Relaxed crystal structures

Ca7Bi3O2 (Cmmm), relaxed in r2SCAN+rVV10:
{"group": "Cmmm", "cell": {"a": 4.802, "b": 26.318, "c": 4.657}, "sites": [["Ca", "2a", 0, 0, 0], ["Ca", "4i", 0, 0.1985, 0], ["Ca", "4i", 0, 0.4054, 0], ["Ca", "4j", 0, 0.0957, 0.5], ["Bi", "2c", 0.5, 0, 0.5], ["Bi", "4j", 0, 0.3165, 0.5], ["O", "4i", 0, 0.0897, 0]]}

GaAlBi2 (I-42d), relaxed in LDA:
{"group": "I-42d", "cell": {"a": 6.28, "c": 12.553}, "sites": [["Al", "4a", 0, 0, 0], ["Ga", "4b", 0, 0, 0.5], ["Bi", "8d", 0.2525, 0.25, 0.125]]}

HfCoBi (F-43m), relaxed in r2SCAN+rVV10:
{"group": "F-43m", "cell": {"a": 6.128}, "sites": [["Hf", "4a", 0, 0, 0], ["Bi", "4b", 0.5, 0.5, 0.5], ["Co", "4c", 0.25, 0.25, 0.25]]}

Ga4Bi3Sb (I-42m), relaxed in r2SCAN+rVV10:
{"group": "I-42m", "cell": {"a": 6.263, "c": 12.522}, "sites": [["Sb", "2a", 0, 0, 0], ["Bi", "2b", 0, 0, 0.5], ["Bi", "4d", 0, 0.5, 0.25], ["Ga", "8i", 0.2448, 0.2448, 0.1231]]}

Ga8Bi3Sb5 (P-4), relaxed in r2SCAN+rVV10:
{"group": "P-4", "cell": {"a": 6.184, "c": 12.365}, "sites": [["Sb", "1a", 0, 0, 0], ["Sb", "1b", 0, 0, 0.5], ["Bi", "1c", 0.5, 0.5, 0], ["Sb", "1d", 0.5, 0.5, 0.5], ["Sb", "2g", 0, 0.5, 0.2521], ["Bi", "2g", 0, 0.5, 0.7486], ["Ga", "4h", 0.2401, 0.2511, 0.1259], ["Ga", "4h", 0.7445, 0.754, 0.6222]]}

Ga8Bi3Sb5 (Pm), relaxed in r2SCAN+rVV10:
{"group": "Pm", "cell": {"a": 7.546, "b": 8.705, "c": 7.192, "beta": 90}, "sites": [["Bi", "1a", 0.8333, 0, 0], ["Sb", "1b", 0.8332, 0.5, -0.0005], ["Sb", "2c", 0.337, 0.2522, 0.0003], ["Bi", "1b", 0.1663, 0.5, 0.5009], ["Bi", "1a", 0.169, 0, 0.5011], ["Sb", "2c", 0.6671, 0.2518, 0.4999], ["Ga", "1a", 0.8279, 0, 0.3799], ["Ga", "1b", 0.8284, 0.5, 0.3696], ["Ga", "2c", 0.3402, 0.2506, 0.3698], ["Ga", "1b", 0.166, 0.5, 0.881], ["Ga", "1a", 0.1763, 0, 0.8805], ["Ga", "2c", 0.6654, 0.2554, 0.87]]}

Ga8Bi3Sb5 (P1), relaxed in r2SCAN+rVV10:
{"group": "P1", "cell": {"a": 6.184, "b": 7.572, "c": 11.569, "alpha": 89.98, "beta": 74.48, "gamma": 65.89}, "sites": [["Sb", "1a", 0, 0, 0], ["Bi", "1a", 0.624, 0.627, 0.1255], ["Bi", "1a", 0.248, 0.2515, 0.2518], ["Sb", "1a", 0.8727, 0.8762, 0.3785], ["Sb", "1a", 0.4966, 0.503, 0.5038], ["Bi", "1a", 0.1227, 0.1261, 0.6283], ["Sb", "1a", 0.7485, 0.7515, 0.7519], ["Sb", "1a", 0.3739, 0.3769, 0.8753], ["Ga", "1a", 0.1741, 0.9382, 0.1894], ["Ga", "1a", 0.8037, 0.57, 0.3196], ["Ga", "1a", 0.4452, 0.1891, 0.4403], ["Ga", "1a", 0.059, 0.8086, 0.5638], ["Ga", "1a", 0.6784, 0.4451, 0.6909], ["Ga", "1a", 0.3161, 0.0632, 0.8179], ["Ga", "1a", 0.9434, 0.6893, 0.9349], ["Ga", "1a", 0.5661, 0.3091, 0.0582]]}
